Relaxed surfaces of Mg3Ta4O12F2 (P3)

Miller indices refer to the conventional cell with roughly a = 7.7 Å, c = 4.7 Å. A slab's termination, or an adsorbate's site, needn't be the most stable one. Unless it was free, the lattice is the bulk crystal's, which may come from another functional.

A (11-21) slab (8 F, 12 Mg, 48 O and 16 Ta atoms), relaxed in r2SCAN with the first 33 atoms held:
84
Lattice="9.03 0 0 -0.895 8.9855 0 0 0 27.2435" pbc="T T F"
O 7.717 3.414 11.528
Ta 7.955 5.463 11.581
Ta 4.419 4.519 11.659
O 8.054 7.35 11.877
O 5.94 5.564 12.013
Mg 6.077 7.717 12.237
F 4.107 7.862 12.247
Ta 0.75 8.448 12.203
O 6.977 0.718 12.313
Mg 4.833 0.838 12.389
Ta 8.332 1.946 12.527
O 5.033 2.845 12.714
O 2.795 0.789 12.989
O 3.331 4.893 13.097
Mg 1.355 4.992 13.289
O 0.969 2.905 13.404
O 1.231 7.134 13.401
O 8.256 5.253 13.611
F 0.403 0.445 13.84
O 7.411 2.472 14.307
O 6.23 7.344 14.323
O 5.304 0.748 14.505
Ta 2.006 1.853 14.636
Ta 5.542 2.797 14.558
O 5.64 4.684 14.854
O 3.527 2.898 14.99
Mg 3.663 5.051 15.214
F 1.694 5.196 15.224
Ta 7.367 5.782 15.18
O 3.668 7.038 15.29
Mg 1.524 7.158 15.366
Ta 5.023 8.266 15.504
O 2.62 0.179 15.691
O 6.177 6.749 7.387
O 5.291 1.925 7.855
O 3.185 7.855 8.318
O 2.986 3.702 8.481
O -0.561 8.384 8.531
O 1.082 6.107 8.612
O 2.365 1.019 8.72
Ta 1.471 8.054 8.718
Ta 7.019 7.128 8.838
Ta 4.129 2.126 9.125
Mg 0.459 1.399 9.251
F 7.609 1.488 9.331
O 0.367 3.39 9.282
Mg 7.14 3.301 9.453
Ta 1.771 4.59 9.521
O 7.495 5.41 9.709
O 5.223 3.485 10.132
O 5.845 7.683 10.152
Mg 3.92 7.761 10.192
O 4.516 0.806 10.46
O 3.426 5.64 10.467
O 1.628 7.934 10.646
F 2.732 3.242 11.012
O 0.535 1.011 11.385
O 0.762 5.163 11.37
O -0.482 7.109 15.919
O 0.898 2.175 16.116
Mg 7.963 2.304 16.189
O 7.884 4.43 16.373
O 7.518 0.165 16.579
O 5.723 2.58 16.633
F 6.184 6.651 16.828
O 4.108 8.837 17.335
Ta 3.133 0.103 17.453
O 1.978 7.133 17.519
Ta 7.892 7.876 17.761
O 3.254 4.636 17.879
O 1.162 0.127 18.149
O 3.059 1.883 18.068
Mg 1.068 2.179 18.099
F 8.037 2.228 18.204
Ta 4.831 3.234 18.192
Mg 6.532 0.712 18.392
Mg 7.876 4.486 18.357
O -0.247 6.291 18.509
Ta 1.744 5.534 18.596
O 5.988 4.507 18.732
O 0.765 3.969 18.807
O 6.743 8.258 19.089
O 5.356 1.941 19.342
F 2.275 6.026 20.294

A (11-21) slab (8 F, 12 Mg, 48 O and 16 Ta atoms), relaxed in r2SCAN with the first 35 atoms held:
84
Lattice="9.03 0 0 -0.895 8.9855 0 0 0 26.6007" pbc="T T F"
O 7.411 2.472 11.123
O 6.23 7.344 11.139
O 5.304 0.748 11.32
Ta 5.542 2.797 11.374
Ta 2.006 1.853 11.452
O 5.64 4.684 11.669
O 3.527 2.898 11.805
Mg 3.663 5.051 12.03
F 1.694 5.196 12.039
Ta 7.367 5.782 11.996
O 3.668 7.038 12.106
Mg 1.524 7.158 12.182
Ta 5.023 8.266 12.32
O 2.62 0.179 12.507
O -0.514 7.109 12.782
O 0.918 2.228 12.89
Mg 7.972 2.326 13.082
O 7.586 0.239 13.197
O 7.847 4.468 13.193
O 5.843 2.587 13.404
F 6.124 6.765 13.632
O 3.816 4.679 14.116
O 4.102 8.791 14.1
O 1.995 7.068 14.297
Ta 3.129 0.131 14.351
Ta 7.728 8.173 14.429
O 3.227 2.019 14.646
O 1.114 0.233 14.782
Mg 1.25 2.386 15.007
F 8.311 2.53 15.016
Ta 4.954 3.116 14.973
O 1.255 4.372 15.083
Mg 8.141 4.492 15.159
Ta 2.61 5.601 15.297
O 8.342 6.499 15.484
F 3.733 4.118 6.979
O 1.89 8.148 7.584
O 0.525 0.989 8.234
O 0.821 5.129 8.156
O 7.713 3.412 8.312
O 8.029 7.266 8.432
Ta 8.133 5.338 8.507
O 5.972 5.59 8.451
Ta 4.526 4.453 8.614
Ta 0.805 8.434 8.905
F 4.316 7.762 8.951
O 6.943 0.735 9.068
Mg 6.2 7.731 9.114
Mg 4.755 0.562 9.313
Ta 8.378 1.916 9.294
O 5.04 2.821 9.421
O 2.823 0.809 9.847
O 3.395 5.041 9.869
Mg 1.418 5.06 10.093
O 1.017 2.963 10.207
O 1.172 7.101 10.224
O 8.245 5.229 10.406
F 0.333 0.563 10.743
O 6.093 4.458 15.638
O 6.642 8.549 15.873
Mg 4.613 8.544 16.119
O 5.463 1.782 16.154
O 4.185 6.488 16.218
O 2.532 8.816 16.352
F 3.675 4.022 16.573
O 1.555 6.033 17.132
O 8.433 4.418 17.165
O 1.375 1.964 17.255
Ta -0.304 6.447 17.278
Ta 5.323 5.366 17.593
O -0.184 8.29 17.76
Mg 6.993 8.918 17.867
Ta 2.628 0.269 18.016
O 6.879 6.527 17.963
F 5.096 8.939 18.035
Mg 5.591 1.933 18.182
Ta 0.196 3.077 18.217
O 5.871 3.801 18.307
O 3.745 1.473 18.735
O 7.957 1.78 18.685
O 4.17 5.787 18.909
Mg 2.299 5.878 19.043
O 1.956 7.84 19.146
O 1.066 4.204 19.377

A (01-11) slab (6 F, 9 Mg, 36 O and 12 Ta atoms), relaxed in r2SCAN with the first 25 atoms held:
63
Lattice="7.7297 0 0 -3.8649 8.1611 0 0 0 28.0257" pbc="T T F"
F 0 0.796 11.693
Mg -3.098 7.141 11.812
O 5.027 5.141 11.936
O 2.25 4.497 12.385
O 4.935 0.275 12.694
O -0.687 3.654 12.918
Ta 3.093 1.247 13.053
O -1.601 7.68 13.221
Ta 3.865 4.699 13.39
O 4.318 2.846 13.536
O 3.383 6.7 13.529
Mg 0.965 4.111 13.925
O 1.767 2.119 13.988
Ta 1.966 7.712 14.235
O 0.532 6.16 14.281
O -2.271 5.121 14.631
O 6.649 1.143 14.668
Mg 5.998 3.021 14.685
F 3.865 0.394 15.019
Ta -1.193 6.615 15
O 2.753 4.437 15.108
F 0 3.466 15.523
Mg 0.767 1.65 15.641
O -2.703 7.811 15.765
O 2.25 7.168 16.214
O -1.713 6.574 7.596
O 4.799 2.944 7.736
Mg 5.027 4.845 8.087
O 2.232 1.837 8.61
O 0.959 5.811 8.936
Ta 3.909 2.22 9.141
Ta -0.784 6.85 9.116
O 4.388 0.288 9.38
O 3.395 4.206 9.582
O -1.508 5.049 9.604
O -2.058 7.658 10.236
Mg 1.232 1.486 10.252
Ta 1.932 5.118 10.354
O 0.602 3.436 10.454
O 5.595 2.396 10.579
O 2.767 6.727 10.812
Mg 5.791 0.363 10.876
Ta -1.13 3.895 11.122
O 2.891 1.784 11.338
F 0.118 5.815 11.36
O 4.972 2.986 16.423
O -0.793 6.389 16.819
Ta 2.957 3.961 16.937
Ta 3.908 7.403 17.129
O 2.223 2.083 17.198
O -0.498 1.166 17.429
O 4.197 5.518 17.471
O 1.654 4.885 17.742
Mg 0.885 6.702 17.693
Ta 5.745 2.29 17.931
O 4.661 0.667 18.373
Mg -1.7 5.61 18.456
O -2.618 7.669 18.632
Ta 2.708 0.823 18.695
F 3.912 3.145 18.688
O -1.301 3.719 18.803
F -0.359 6.835 19.284
O 2.436 1.536 20.22

A (10-10) slab (4 F, 6 Mg, 24 O and 8 Ta atoms), relaxed in r2SCAN with the first 15 atoms held:
42
Lattice="4.6682 0 0 0 7.7297 0 0 0 27.9206" pbc="T T F"
Mg 2.181 0.965 11.794
O 1.093 7.043 11.995
O 3.338 5.458 12.219
Ta 2.079 3.865 12.582
O 1.139 2.25 12.992
Ta 4.495 6.536 13.233
O 3.645 0.532 13.271
O 1.139 5.027 13.777
O 3.338 3.383 14.144
Ta 4.495 1.966 14.571
F 0.952 0 14.814
O 3.645 6.128 15.125
Mg 2.181 4.632 15.488
O 1.093 2.784 15.629
O 3.645 1.07 16.045
F 0.486 5.008 6.542
O 3.52 7.394 7.499
Ta 4.551 6.03 7.994
O 3.516 2.393 8.606
Mg 2.392 0.785 8.731
O 1.32 6.748 8.855
O 3.776 4.963 9.337
O 1.113 1.735 10.034
Ta 4.456 3.024 10.002
F 3.198 7.724 10.398
Mg 2.219 6.025 10.502
O 1.209 4.322 10.944
O 3.348 2.698 11.481
Ta 4.472 6.935 16.648
O 1.136 5.706 16.803
Mg 2.239 2.141 17.106
F 3.205 3.893 17.062
O 1.061 0.497 17.723
O 3.397 6.624 18.155
O 1.171 3.286 18.46
Mg 2.448 4.829 18.718
O 3.345 1.473 18.827
Ta 1.986 0.033 19.273
Ta 4.65 2.57 19.62
O 1.51 6.151 19.875
O 3.645 3.944 20.187
O 1.078 1.228 20.518

A (0001) slab (6 F, 9 Mg, 36 O and 12 Ta atoms), relaxed in r2SCAN with the first 28 atoms held:
63
Lattice="7.7297 0 0 -3.8649 6.6941 0 0 0 28.8591" pbc="T T F"
F 0 0 11.932
O 2.703 1.037 12.118
O 5.48 1.822 12.118
O 0.687 2.819 12.073
O 3.412 3.835 12.118
O -1.767 4.69 12.073
O 1.081 5.879 12.073
Ta 3.865 2.231 13.058
Mg -0.965 3.02 13.16
Mg 1.732 4.349 13.16
Mg -0.767 6.019 13.16
F 0 4.463 14.102
O 4.347 0.67 14.317
O 2.271 2.595 14.317
O 4.976 3.43 14.317
O -0.532 1.542 14.625
O 2.795 5.463 14.625
O -2.263 6.383 14.625
Ta 5.764 0.243 15.475
Ta 1.193 1.581 15.475
Ta 4.637 4.87 15.475
F 0 0 16.6
O 0.687 2.819 16.741
O -1.767 4.69 16.741
O 1.081 5.879 16.741
O 2.703 1.037 16.786
O 5.48 1.822 16.786
O 3.412 3.835 16.786
O 2.994 0.778 7.276
O 5.559 2.204 7.276
O 3.041 3.712 7.276
Ta 3.865 2.231 7.959
F 0 4.463 8.572
Mg -1.089 2.822 8.676
Mg 1.965 4.34 8.676
Mg -0.876 6.226 8.676
O 4.444 0.62 9.56
O 2.18 2.536 9.56
O 4.971 3.539 9.56
O -0.518 1.524 9.971
O 2.804 5.484 9.971
O -2.286 6.38 9.971
Ta 5.751 0.282 10.831
Ta 1.234 1.573 10.831
Ta 4.61 4.839 10.831
Ta 3.865 2.231 17.792
Mg -0.99 3.049 17.851
Mg 1.72 4.313 17.851
Mg -0.73 6.027 17.851
F 0 4.463 18.771
O 4.322 0.679 18.956
O 2.292 2.612 18.956
O 4.981 3.404 18.956
O -0.573 1.788 19.51
O 2.603 5.303 19.51
O -2.03 6.297 19.51
Ta 5.841 0.392 20.109
Ta 1.284 1.439 20.109
Ta 4.469 4.862 20.109
F 0 0 21.136
O 5.135 0.488 21.658
O 1.72 2.003 21.658
O 4.74 4.203 21.658

A (10-11) slab (12 F, 18 Mg, 72 O and 24 Ta atoms), relaxed in r2SCAN with the first 50 atoms held:
126
Lattice="9.03 0 0 2.4133 13.9719 0 0 0 26.4543" pbc="T T F"
O 1.496 6.94 11.214
O 7.217 13.926 11.214
O 7.627 4.2 11.279
Mg 3.471 6.769 11.346
O 4.319 11.186 11.279
Mg 9.193 13.755 11.346
O 5.601 6.395 11.526
O 11.322 13.381 11.526
O 3.102 1.97 11.741
O 8.823 8.956 11.741
Ta 8.833 2.863 11.955
Ta 5.525 9.849 11.955
O 7.166 1.622 12.339
Mg 3.302 3.924 12.302
O 1.158 4.065 12.285
O 3.858 8.608 12.339
Mg 9.024 10.91 12.302
O 6.88 11.051 12.285
Ta 6.49 5.248 12.72
Ta 3.181 12.234 12.72
O 5.34 3.713 12.866
O 8.216 6.38 12.892
O 2.032 10.699 12.866
O 4.908 13.366 12.892
F 3.132 5.76 13.009
F 8.854 12.746 13.009
Mg 1.163 5.895 13.062
Mg 6.885 12.881 13.062
O 0.724 1.629 13.341
O 6.446 8.615 13.341
Ta 2.593 1.228 13.429
Ta 8.314 8.214 13.429
O 4.608 0.952 13.777
F 7.732 3.662 13.781
O 10.329 7.938 13.777
F 4.424 10.648 13.781
Ta 6.129 2.048 13.902
Ta 2.821 9.034 13.902
O 2.831 3.104 14.254
O 8.553 10.09 14.254
O 6.009 5.927 14.363
O 2.701 12.913 14.363
O 7.217 1.097 15.043
O 3.909 8.083 15.043
O 1.01 5.343 15.108
O 6.732 12.329 15.108
Mg 0.163 0.926 15.175
Mg 5.885 7.912 15.175
O 2.292 0.552 15.355
O 8.014 7.538 15.355
O 5.215 2.997 7.466
O 1.799 10.011 7.536
O 3.011 5.043 7.727
O 8.813 12.25 7.667
O 0.597 0.947 7.963
O 6.305 7.953 7.954
Ta 6.326 1.803 8.396
O 7.792 2.97 8.367
O 4.456 9.939 8.386
Ta 2.913 8.969 8.508
O 4.777 0.628 8.609
Mg 0.922 2.755 8.616
O 1.41 7.56 8.629
Mg 6.642 9.8 8.605
Ta 4.105 4.063 8.726
Ta 9.699 11.275 8.793
O 5.802 5.237 8.928
O 2.515 12.218 8.923
F 6.341 11.597 9.017
O 2.952 2.531 9.071
F 9.643 4.639 9.066
O 8.64 9.539 9.087
Mg 2.075 5.854 9.299
Mg 7.693 4.684 9.372
O 3.902 7.37 9.421
Mg 4.491 11.717 9.366
Ta 0.189 0.075 9.489
O 7.326 0.499 9.521
Ta 5.848 7.092 9.457
O 7.882 6.724 9.836
O 4.592 13.688 9.861
F 5.574 2.624 10.017
Ta 3.647 0.844 10.11
Ta 9.243 7.959 10.119
F 2.183 9.59 10.16
O 0.421 1.974 10.435
O 3.452 4.843 10.415
O 6.099 8.915 10.421
O 9.266 11.821 10.522
O 5.5 3.131 15.519
O 2.208 10.074 15.507
Ta 2.168 4.08 15.816
Ta 7.85 10.945 15.867
O 3.632 5.152 16.123
O 9.301 12.125 16.14
Mg 5.797 5.11 16.185
Mg 2.372 12.063 16.171
O 6.187 9.778 16.347
O 0.492 2.629 16.421
O 7.79 4.858 16.613
O 4.4 11.925 16.584
Ta 8.911 6.517 16.744
Mg 3.535 7.032 16.73
Ta 5.602 13.411 16.657
Mg 9.189 13.963 16.675
O 4.861 0.601 16.806
F 5.505 6.888 16.831
O 1.595 7.499 16.815
F 11.205 13.894 16.85
Ta 4.993 2.487 17.201
Ta 1.689 9.439 17.219
O 8.893 9.789 17.19
O 3.119 2.869 17.352
F 1.237 4.957 17.533
F 6.948 12.081 17.547
Ta 8.032 3.215 17.628
Ta 4.7 10.241 17.626
O 6.896 1.694 17.677
O 3.574 8.672 17.785
O 2.558 10.915 17.949
O 5.938 3.885 18.023
O 2.471 0.236 18.12
Mg 1.556 1.916 18.167
O 8.264 7.033 18.257
O 9.104 2.945 19.038
O 5.361 10.55 19.174
